Relaxed point defects in PtSe (P42/mmc)

Each is one defect in a periodic cell, named by the atoms that it adds and removes. Nearby atoms may have rearranged, and its site needn't be the most stable one. Unless it was free, the lattice is the bulk crystal's, which may come from another functional.

One interstitial Pt atom (Pt25Se24, charge +1, atomic moments summing to 0.9 μB), loosely relaxed in HSE06:
49
Lattice="3.6691 7.3381 -6.4322 3.6691 7.3381 6.4322 11.0072 0 0" pbc="T T T"
Se 7.438 7.349 -4.778
Se 11.005 7.34 -4.808
Se 14.563 7.339 -4.775
Pt 1.833 3.65 -3.2
Pt 5.505 3.698 -3.24
Pt 9.172 3.677 -3.22
Pt 5.496 7.347 -3.208
Pt 9.203 7.328 -3.167
Pt 12.799 7.345 -3.164
Se 3.697 3.672 -1.618
Se 7.326 3.672 -1.618
Se 10.986 3.667 -1.611
Se 7.325 7.34 -1.601
Se 11 7.337 -1.562
Se 14.677 7.342 -1.598
Se 7.309 11.006 -1.619
Se 11.027 11.018 -1.608
Se 14.684 11.008 -1.618
Pt 1.833 0.018 0.005
Pt 3.85 1.845 -0.005
Pt 7.322 1.836 -0.004
Pt 10.839 1.836 -0.002
Pt 3.7 5.504 -0.005
Pt 7.314 5.502 -0.005
Pt 11 5.495 0
Pt 7.322 9.178 -0.003
Pt 11.012 9.188 -0.006
Pt 14.686 9.179 -0.002
Pt 7.166 12.838 -0.004
Pt 11.158 12.847 -0.006
Pt 14.697 12.845 -0.002
Se 3.703 3.675 1.61
Se 7.332 3.675 1.611
Se 10.984 3.665 1.602
Se 3.683 7.342 1.592
Se 7.339 7.341 1.59
Se 11.015 7.345 1.556
Se 7.313 11.01 1.61
Se 11.026 11.017 1.603
Se 14.687 11.01 1.611
Pt 1.83 3.644 3.192
Pt 5.509 3.694 3.231
Pt 9.173 3.675 3.214
Pt 5.512 7.34 3.2
Pt 9.215 7.331 3.159
Pt 12.813 7.345 3.161
Se 7.447 7.341 4.768
Se 11.012 7.338 4.802
Se 14.58 7.332 4.771

One interstitial Pt atom (Pt25Se24), loosely relaxed in HSE06:
49
Lattice="3.6691 7.3381 -6.4322 3.6691 7.3381 6.4322 11.0072 0 0" pbc="T T T"
Se 7.437 7.346 -4.809
Se 11.004 7.34 -4.811
Se 14.56 7.328 -4.804
Pt 5.498 10.958 -3.252
Pt 5.507 3.713 -3.247
Pt 9.171 3.685 -3.223
Pt 5.494 7.345 -3.226
Pt 9.196 7.318 -3.177
Pt 12.801 7.332 -3.17
Se 3.706 3.683 -1.619
Se 7.329 3.673 -1.618
Se 10.975 3.673 -1.611
Se 3.674 7.346 -1.608
Se 7.318 7.334 -1.61
Se 10.996 7.335 -1.568
Se 7.299 10.996 -1.621
Se 11.032 11.012 -1.606
Se 14.688 11.006 -1.622
Pt 1.832 0.053 0.009
Pt 7.321 1.84 -0.003
Pt 3.886 1.877 -0.01
Pt 10.79 1.856 -0.01
Pt 3.706 5.515 -0.005
Pt 7.328 5.502 -0.003
Pt 10.999 5.499 0
Pt 7.31 9.167 -0.003
Pt 11.01 9.182 -0.007
Pt 14.703 9.18 -0.002
Pt 7.141 12.803 0.002
Pt 11.183 12.823 -0.003
Pt 14.692 12.844 -0.003
Se 3.711 3.684 1.61
Se 7.331 3.678 1.618
Se 10.974 3.666 1.597
Se 3.69 7.347 1.602
Se 7.336 7.338 1.601
Se 11.019 7.345 1.562
Se 7.307 10.997 1.613
Se 11.03 11.01 1.601
Se 14.686 11.011 1.611
Pt 5.507 3.71 3.241
Pt 9.174 3.694 3.215
Pt 5.515 7.346 3.217
Pt 9.215 7.332 3.167
Pt 12.82 7.341 3.17
Pt 5.5 10.966 3.241
Se 7.449 7.344 4.796
Se 11.015 7.341 4.806
Se 14.583 7.321 4.8

One interstitial Pt atom (Pt25Se24, charge +4), relaxed in HSE06:
49
Lattice="3.6691 7.3381 -6.4322 3.6691 7.3381 6.4322 11.0072 0 0" pbc="T T T"
Se 7.371 7.297 -4.847
Se 11.012 7.335 -4.819
Se 14.634 7.326 -4.835
Pt 5.506 7.337 -3.239
Pt 9.175 7.322 -3.221
Pt 12.832 7.327 -3.214
Pt 12.869 11 -3.214
Se 10.987 3.665 -1.652
Se 3.666 3.643 -1.649
Se 7.338 3.649 -1.625
Se 7.338 7.305 -1.619
Se 14.675 7.341 -1.627
Se 11 7.352 -1.627
Se 10.994 10.983 -1.623
Se 7.435 10.96 -1.5
Se 14.558 10.982 -1.486
Pt 3.663 5.498 -0.052
Pt 11.013 5.516 -0.051
Pt 3.715 1.8 -0.034
Pt 7.364 1.825 -0.004
Pt 10.918 1.823 -0.035
Pt 7.334 5.473 -0.013
Pt 7.285 9.121 0.01
Pt 14.7 9.145 0.012
Pt 11.005 9.164 -0.011
Pt 7.391 12.808 0.007
Pt 10.982 12.81 -0.022
Pt 14.66 12.834 0.011
Se 3.81 3.675 1.454
Se 10.863 3.691 1.465
Se 7.339 3.658 1.607
Se 3.678 7.299 1.592
Se 7.345 7.295 1.597
Se 11.003 7.325 1.59
Se 7.338 10.967 1.62
Se 10.996 10.988 1.596
Se 14.674 10.991 1.619
Pt 1.83 2.587 2.175
Pt 5.462 3.667 3.207
Pt 5.514 7.327 3.19
Pt 9.172 7.319 3.195
Pt 12.841 7.266 3.211
Pt 5.497 10.973 3.204
Pt 9.173 10.977 3.205
Pt 12.829 11.007 3.193
Pt 12.832 4.563 3.931
Se 3.706 7.3 4.81
Se 7.332 7.3 4.795
Se 10.982 7.331 4.822

One interstitial Se atom (Pt24Se25), relaxed in r2SCAN:
49
Lattice="3.6691 7.3381 -6.4322 3.6691 7.3381 6.4322 11.0072 0 0" pbc="T T T"
Se 7.459 7.297 -4.812
Se 11.025 7.267 -4.805
Se 14.548 7.268 -4.816
Pt 9.157 3.742 -3.257
Pt 5.519 7.426 -3.266
Pt 5.505 10.834 -3.282
Pt 9.196 7.2 -3.179
Pt 12.829 7.242 -3.166
Pt 9.189 11.046 -3.166
Se 10.902 3.645 -1.623
Se 3.782 3.664 -1.627
Se 7.322 3.67 -1.634
Se 3.71 7.323 -1.628
Se 7.311 7.309 -1.625
Se 11.011 7.301 -1.568
Se 7.295 10.961 -1.629
Se 11.01 10.993 -1.568
Se 14.71 10.967 -1.633
Pt 4.258 1.827 -0.014
Pt 7.335 1.796 -0.004
Pt 10.424 1.8 -0.016
Pt 3.805 5.493 -0.012
Pt 7.224 5.479 -0.004
Pt 10.999 5.457 -0.007
Pt 7.348 9.137 -0.004
Pt 11 9.147 0.001
Pt 14.669 9.145 -0.006
Pt 7.184 12.789 -0.01
Pt 11.026 12.831 -0.001
Pt 14.8 12.798 -0.007
Se 1.837 1.683 0.1
Se 10.883 3.649 1.608
Se 3.804 3.673 1.611
Se 7.326 3.673 1.628
Se 3.708 7.317 1.613
Se 7.307 7.31 1.618
Se 11.002 7.292 1.558
Se 7.295 10.966 1.614
Se 11.007 10.995 1.571
Se 14.704 10.97 1.616
Pt 9.188 7.198 3.169
Pt 12.825 7.242 3.153
Pt 9.179 11.046 3.161
Pt 9.155 3.744 3.252
Pt 5.505 7.424 3.26
Pt 5.491 10.84 3.263
Se 7.453 7.301 4.806
Se 11.019 7.263 4.791
Se 14.546 7.278 4.803

One interstitial Se atom (Pt24Se25, charge +2), relaxed in r2SCAN:
49
Lattice="3.6691 7.3381 -6.4322 3.6691 7.3381 6.4322 11.0072 0 0" pbc="T T T"
Se 14.579 7.223 -4.815
Se 7.464 7.252 -4.794
Se 11.031 7.3 -4.792
Pt 9.162 3.682 -3.228
Pt 5.525 7.306 -3.249
Pt 9.211 7.257 -3.171
Pt 12.843 7.279 -3.173
Pt 9.206 11.028 -3.115
Pt 12.794 11.07 -3.116
Se 3.743 3.685 -1.617
Se 7.322 3.673 -1.607
Se 10.933 3.68 -1.611
Se 7.321 7.298 -1.608
Se 11.024 7.348 -1.572
Se 3.718 7.351 -1.63
Se 7.287 10.96 -1.619
Se 14.71 11.014 -1.612
Se 10.998 10.98 -1.521
Pt 4.03 1.795 -0.014
Pt 7.344 1.822 0.023
Pt 10.65 1.779 -0.017
Pt 3.801 5.549 -0.019
Pt 7.27 5.486 0.026
Pt 10.938 5.524 -0.001
Pt 7.277 9.135 0
Pt 11.008 9.159 0.043
Pt 14.728 9.182 -0.011
Pt 7.207 12.779 -0.012
Pt 11.043 12.813 0.023
Pt 14.772 12.833 0.011
Se 1.834 2.304 0.882
Se 3.904 3.807 1.623
Se 10.763 3.787 1.624
Se 7.322 7.331 1.628
Se 10.99 7.33 1.615
Se 3.707 7.368 1.608
Se 7.297 10.963 1.616
Se 11.01 10.993 1.616
Se 14.701 10.995 1.624
Se 7.327 3.68 1.663
Pt 1.831 3.66 3.127
Pt 9.174 7.304 3.225
Pt 12.84 7.321 3.192
Pt 9.171 11.019 3.19
Pt 5.505 7.419 3.253
Pt 5.497 10.927 3.266
Se 7.375 7.291 4.835
Se 11.025 7.319 4.825
Se 14.62 7.287 4.817

One interstitial Se atom (Pt24Se25, charge +3, atomic moments summing to 0.8 μB), loosely relaxed in r2SCAN:
49
Lattice="3.6691 7.3381 -6.4322 3.6691 7.3381 6.4322 11.0072 0 0" pbc="T T T"
Se 7.512 7.182 -4.815
Se 14.53 7.152 -4.837
Se 11.024 7.316 -4.798
Pt 5.523 7.261 -3.295
Pt 9.218 7.3 -3.17
Pt 12.831 7.3 -3.18
Pt 9.207 11.029 -3.15
Pt 12.798 11.072 -3.148
Se 3.712 3.68 -1.615
Se 7.323 3.659 -1.611
Se 10.976 3.661 -1.605
Se 7.318 7.298 -1.62
Se 3.712 7.381 -1.648
Se 11.025 7.367 -1.58
Se 7.301 10.957 -1.64
Se 11.003 10.965 -1.556
Se 14.692 11.044 -1.617
Pt 3.889 1.827 0.03
Pt 7.33 1.83 0.02
Pt 10.8 1.796 0.027
Pt 7.282 5.488 0.008
Pt 10.959 5.536 -0.026
Pt 3.786 5.575 -0.049
Pt 7.246 9.129 -0.018
Pt 11.006 9.163 0.036
Pt 14.758 9.206 -0.022
Pt 7.218 12.76 -0.046
Pt 11.066 12.795 -0.015
Pt 14.73 12.848 0.008
Se 1.841 1.985 1.395
Se 7.331 3.687 1.64
Se 10.783 3.827 1.6
Se 3.885 3.863 1.602
Se 7.316 7.332 1.615
Se 10.989 7.337 1.611
Se 3.702 7.387 1.594
Se 7.302 10.95 1.597
Se 11.021 10.991 1.615
Se 14.696 11.002 1.619
Pt 12.835 3.804 3.125
Pt 9.167 7.337 3.218
Pt 12.837 7.338 3.196
Pt 5.502 7.406 3.239
Pt 5.503 10.925 3.242
Pt 9.171 10.993 3.193
Pt 12.839 10.992 3.217
Se 7.359 7.315 4.833
Se 11.01 7.336 4.824
Se 14.638 7.301 4.818

One interstitial Se atom (Pt46Se47, charge +4), relaxed in r2SCAN:
93
Lattice="-7.3381 -11.0072 0 -11.0072 3.6691 6.4322 -3.6691 -3.6691 -12.8645" pbc="T T T"
Se -11.215 -10.791 -11.259
Se -7.335 -7.302 -11.285
Se -3.878 -3.869 -11.26
Pt -9.165 -10.839 -9.738
Pt -9.185 -7.416 -9.68
Pt -12.918 -10.909 -9.597
Pt -9.226 -3.676 -9.647
Pt -5.58 -3.738 -9.598
Se -11.004 -11 -8.065
Se -11.014 -7.392 -8.064
Se -7.346 -7.353 -8.058
Se -11.06 -3.749 -8.072
Se -3.674 -3.706 -8.058
Se -18.356 -11.016 -8.027
Se -14.748 -11.021 -8.005
Se -14.688 -7.384 -8.044
Se -7.413 -3.695 -8.013
Pt -11.008 -5.565 -6.455
Pt -14.738 -1.906 -6.491
Pt -10.963 -1.919 -6.487
Pt -3.584 -1.847 -6.474
Pt -18.167 -9.176 -6.356
Pt -14.761 -9.194 -6.401
Pt -10.962 -9.202 -6.445
Pt -7.341 -9.175 -6.445
Pt -14.675 -5.547 -6.45
Pt -7.355 -5.529 -6.429
Pt -7.366 -1.861 -6.417
Se -14.698 -3.705 -4.856
Se -10.997 -3.725 -4.857
Se -14.632 -11.042 -4.797
Se -10.968 -11.033 -4.844
Se -20.179 -9.17 -4.837
Se -10.966 -7.377 -4.834
Se -7.312 -7.365 -4.825
Se -14.621 -7.338 -4.807
Se -18.129 -7.132 -4.832
Se -7.345 -3.694 -4.831
Se -3.674 -3.652 -4.85
Se -10.798 -0.211 -4.825
Pt -12.845 -3.601 -3.252
Pt -12.839 -0.158 -3.298
Pt -12.784 -10.981 -3.214
Pt -9.154 -10.983 -3.225
Pt -12.777 -7.37 -3.212
Pt -9.139 -7.378 -3.219
Pt -5.492 -7.431 -3.197
Pt -16.424 -7.281 -3.172
Pt -16.517 -3.668 -3.233
Pt -9.177 -3.651 -3.235
Pt -5.507 -3.632 -3.245
Pt -9.092 -0.051 -3.162
Se -10.962 -10.965 -1.601
Se -18.329 -7.312 -1.63
Se -14.591 -7.319 -1.587
Se -10.955 -7.325 -1.603
Se -7.337 -7.337 -1.601
Se -14.672 -3.652 -1.627
Se -11.014 -3.647 -1.628
Se -7.333 -3.592 -1.646
Se -3.673 -3.598 -1.644
Se -11.002 -0.012 -1.625
Se -7.253 0.05 -1.583
Pt -7.397 -5.426 -0.064
Pt -18.424 -9.165 -0.035
Pt -14.653 -9.133 0.02
Pt -10.931 -9.139 0.025
Pt -14.655 -5.475 -0.01
Pt -11.02 -5.475 -0.014
Pt -14.669 -1.832 -0.006
Pt -11.051 -1.823 -0.015
Pt -7.312 -1.784 -0.006
Pt -3.668 -1.788 -0.006
Pt -7.515 -9.168 0.075
Se -18.343 -7.336 1.592
Se -14.703 -7.286 1.613
Se -11.051 -7.281 1.624
Se -14.688 -3.662 1.607
Se -11.031 -3.649 1.596
Se -7.373 -3.631 1.578
Se -11.041 0.019 1.577
Se -7.366 0.033 1.603
Se -3.711 0.014 1.63
Pt -16.526 -7.254 3.23
Pt -12.884 -7.299 3.226
Pt -12.848 -3.701 3.212
Pt -9.189 -3.717 3.201
Pt -12.859 0.025 3.185
Pt -9.21 -0.001 3.182
Se -18.367 -7.338 4.834
Se -14.65 -3.671 4.832
Se -11.032 -0.064 4.784
Pt -14.618 -1.762 6.371

One interstitial Se atom (Pt24Se25, charge +4), relaxed in HSE06:
49
Lattice="3.6691 7.3381 -6.4322 3.6691 7.3381 6.4322 11.0072 0 0" pbc="T T T"
Se 7.497 7.18 -4.821
Se 14.528 7.167 -4.842
Se 11.006 7.328 -4.813
Pt 5.507 7.225 -3.274
Pt 9.205 7.313 -3.176
Pt 12.814 7.313 -3.194
Pt 9.208 11.03 -3.184
Pt 12.818 11.028 -3.184
Se 3.682 3.685 -1.619
Se 7.332 3.667 -1.612
Se 11.002 3.672 -1.613
Se 7.33 7.304 -1.607
Se 11.013 7.374 -1.589
Se 14.681 7.383 -1.635
Se 7.333 10.965 -1.63
Se 11.012 10.972 -1.587
Se 14.682 11.036 -1.612
Pt 3.783 1.843 0.033
Pt 7.318 1.832 0.004
Pt 10.923 1.829 0.033
Pt 7.298 5.492 0.009
Pt 10.991 5.546 -0.032
Pt 3.727 5.57 -0.049
Pt 7.251 9.139 -0.013
Pt 11.01 9.173 0.024
Pt 14.746 9.205 -0.014
Pt 7.277 12.777 -0.046
Pt 11.045 12.8 -0.028
Pt 14.695 12.848 0.004
Se 1.849 1.838 1.606
Se 7.342 3.674 1.623
Se 3.835 3.845 1.592
Se 10.855 3.818 1.588
Se 7.325 7.337 1.609
Se 10.995 7.348 1.614
Se 14.694 7.379 1.593
Se 7.319 10.963 1.593
Se 11.019 10.999 1.612
Se 14.686 11.007 1.611
Pt 12.847 3.792 3.157
Pt 12.839 7.337 3.209
Pt 5.502 7.394 3.215
Pt 9.166 7.353 3.217
Pt 5.503 10.954 3.215
Pt 9.173 11.005 3.205
Pt 12.844 10.965 3.217
Se 3.661 7.316 4.816
Se 7.342 7.327 4.821
Se 11.002 7.337 4.821

One interstitial Se atom (Pt24Se25, charge +3, atomic moments summing to 0.8 μB), loosely relaxed in HSE06:
49
Lattice="3.6691 7.3381 -6.4322 3.6691 7.3381 6.4322 11.0072 0 0" pbc="T T T"
Se 7.475 7.203 -4.815
Se 14.557 7.188 -4.834
Se 11.017 7.32 -4.805
Pt 5.517 7.264 -3.268
Pt 9.206 7.308 -3.179
Pt 12.829 7.305 -3.189
Pt 9.205 11.025 -3.157
Pt 12.806 11.044 -3.156
Se 3.705 3.675 -1.62
Se 7.327 3.66 -1.611
Se 10.978 3.666 -1.614
Se 7.321 7.301 -1.613
Se 3.699 7.368 -1.637
Se 11.017 7.36 -1.588
Se 7.312 10.971 -1.626
Se 11.006 10.97 -1.564
Se 14.688 11.033 -1.609
Pt 3.854 1.818 0.017
Pt 7.331 1.829 0.014
Pt 10.834 1.802 0.015
Pt 7.31 5.489 0.01
Pt 10.964 5.532 -0.025
Pt 3.753 5.557 -0.042
Pt 7.265 9.137 -0.013
Pt 11.002 9.162 0.027
Pt 14.745 9.195 -0.015
Pt 7.246 12.778 -0.034
Pt 11.062 12.799 -0.014
Pt 14.704 12.846 0.007
Se 1.841 2.013 1.412
Se 7.336 3.678 1.636
Se 3.861 3.832 1.604
Se 10.814 3.806 1.603
Se 7.323 7.334 1.612
Se 10.997 7.339 1.612
Se 3.694 7.373 1.595
Se 7.31 10.963 1.599
Se 11.018 10.992 1.612
Se 14.692 11.002 1.615
Pt 12.84 3.792 3.152
Pt 9.171 7.339 3.216
Pt 12.839 7.342 3.202
Pt 5.504 7.391 3.228
Pt 5.503 10.94 3.23
Pt 9.173 10.987 3.197
Pt 12.839 11.002 3.212
Se 7.358 7.314 4.825
Se 11.01 7.336 4.824
Se 14.648 7.306 4.817

One interstitial Se atom (Pt24Se25, charge +2), loosely relaxed in HSE06:
49
Lattice="3.6691 7.3381 -6.4322 3.6691 7.3381 6.4322 11.0072 0 0" pbc="T T T"
Se 14.592 7.248 -4.816
Se 7.441 7.264 -4.799
Se 11.023 7.307 -4.798
Pt 5.517 7.309 -3.238
Pt 9.201 7.278 -3.179
Pt 12.838 7.286 -3.181
Pt 9.207 11.029 -3.122
Pt 12.799 11.031 -3.126
Se 3.739 3.676 -1.616
Se 7.328 3.67 -1.606
Se 10.936 3.674 -1.614
Se 3.706 7.344 -1.624
Se 7.322 7.301 -1.606
Se 11.016 7.343 -1.577
Se 7.3 10.97 -1.608
Se 14.703 11.012 -1.604
Se 11.004 10.979 -1.528
Pt 3.995 1.786 -0.019
Pt 7.345 1.822 0.02
Pt 10.689 1.775 -0.023
Pt 3.78 5.539 -0.015
Pt 7.298 5.488 0.024
Pt 10.928 5.52 -0.001
Pt 7.275 9.137 0.004
Pt 11.012 9.157 0.037
Pt 14.721 9.177 -0.005
Pt 7.242 12.789 -0.001
Pt 11.047 12.811 0.022
Pt 14.741 12.833 0.013
Se 1.837 2.366 0.889
Se 3.888 3.786 1.622
Se 10.785 3.768 1.624
Se 7.328 7.328 1.626
Se 10.991 7.329 1.615
Se 3.701 7.358 1.608
Se 7.305 10.969 1.618
Se 11.01 10.992 1.615
Se 14.699 10.996 1.623
Se 7.332 3.673 1.656
Pt 1.834 3.668 3.157
Pt 9.175 7.322 3.225
Pt 12.839 7.317 3.197
Pt 5.505 7.398 3.244
Pt 9.174 11.02 3.196
Pt 12.832 10.999 3.204
Pt 5.5 10.948 3.257
Se 7.372 7.291 4.831
Se 11.022 7.321 4.829
Se 14.627 7.284 4.817

One interstitial Se atom (Pt24Se25), loosely relaxed in HSE06:
49
Lattice="3.6691 7.3381 -6.4322 3.6691 7.3381 6.4322 11.0072 0 0" pbc="T T T"
Se 7.455 7.3 -4.816
Se 11.017 7.272 -4.812
Se 14.551 7.282 -4.824
Pt 5.513 7.383 -3.266
Pt 5.505 10.877 -3.281
Pt 9.194 7.238 -3.183
Pt 12.825 7.243 -3.178
Pt 9.191 11.046 -3.174
Pt 12.823 11.037 -3.184
Se 10.902 3.639 -1.624
Se 3.78 3.654 -1.622
Se 7.327 3.668 -1.629
Se 3.704 7.309 -1.629
Se 7.309 7.306 -1.627
Se 11.008 7.299 -1.57
Se 7.297 10.971 -1.631
Se 11.011 10.989 -1.569
Se 14.71 10.966 -1.635
Pt 4.233 1.819 -0.013
Pt 7.335 1.8 -0.004
Pt 10.45 1.799 -0.015
Pt 3.782 5.485 -0.009
Pt 7.265 5.483 -0.002
Pt 10.971 5.458 -0.006
Pt 7.317 9.141 -0.007
Pt 11.003 9.143 0
Pt 14.704 9.138 -0.007
Pt 7.214 12.795 -0.009
Pt 11.046 12.826 -0.002
Pt 14.756 12.796 -0.008
Se 1.838 1.703 0.109
Se 10.884 3.639 1.606
Se 3.802 3.662 1.606
Se 7.329 3.668 1.623
Se 3.707 7.309 1.614
Se 7.308 7.313 1.621
Se 11.002 7.292 1.562
Se 7.299 10.973 1.613
Se 11.01 10.991 1.569
Se 14.705 10.97 1.616
Pt 9.189 7.246 3.175
Pt 12.827 7.238 3.162
Pt 9.182 11.046 3.167
Pt 12.826 11.045 3.177
Pt 5.502 7.391 3.263
Pt 5.497 10.877 3.259
Se 7.452 7.307 4.812
Se 11.017 7.272 4.799
Se 14.551 7.286 4.81

One interstitial Se atom (Pt24Se25, charge +1, atomic moments summing to 0.8 μB), loosely relaxed in HSE06:
49
Lattice="3.6691 7.3381 -6.4322 3.6691 7.3381 6.4322 11.0072 0 0" pbc="T T T"
Se 7.467 7.285 -4.793
Se 11.018 7.302 -4.788
Se 14.568 7.251 -4.813
Pt 9.166 3.695 -3.226
Pt 9.206 7.278 -3.161
Pt 12.834 7.284 -3.168
Pt 5.517 7.361 -3.249
Pt 9.202 11.038 -3.128
Pt 12.787 11.045 -3.127
Se 3.763 3.69 -1.612
Se 7.329 3.68 -1.606
Se 10.925 3.672 -1.604
Se 7.314 7.314 -1.606
Se 11.018 7.339 -1.56
Se 3.714 7.352 -1.624
Se 7.282 10.975 -1.615
Se 14.694 11.009 -1.603
Se 10.995 10.988 -1.521
Pt 4.097 1.813 -0.009
Pt 7.338 1.823 0.021
Pt 10.592 1.783 -0.012
Pt 3.828 5.543 -0.015
Pt 7.29 5.495 0.026
Pt 10.918 5.51 0.007
Pt 7.292 9.147 0.005
Pt 11.01 9.16 0.041
Pt 14.726 9.18 0.001
Pt 7.223 12.792 -0.001
Pt 11.061 12.827 0.025
Pt 14.737 12.83 0.017
Se 1.838 2.231 0.702
Se 10.8 3.747 1.642
Se 3.878 3.781 1.622
Se 7.317 7.335 1.634
Se 10.99 7.323 1.61
Se 3.716 7.352 1.617
Se 7.303 10.978 1.622
Se 11.018 11 1.611
Se 14.702 10.994 1.633
Se 7.326 3.678 1.655
Pt 12.809 3.628 3.171
Pt 9.176 7.294 3.216
Pt 12.837 7.272 3.185
Pt 9.18 11.032 3.188
Pt 5.505 7.405 3.269
Pt 5.505 10.938 3.273
Se 7.4 7.306 4.838
Se 11.021 7.31 4.823
Se 14.6 7.285 4.82
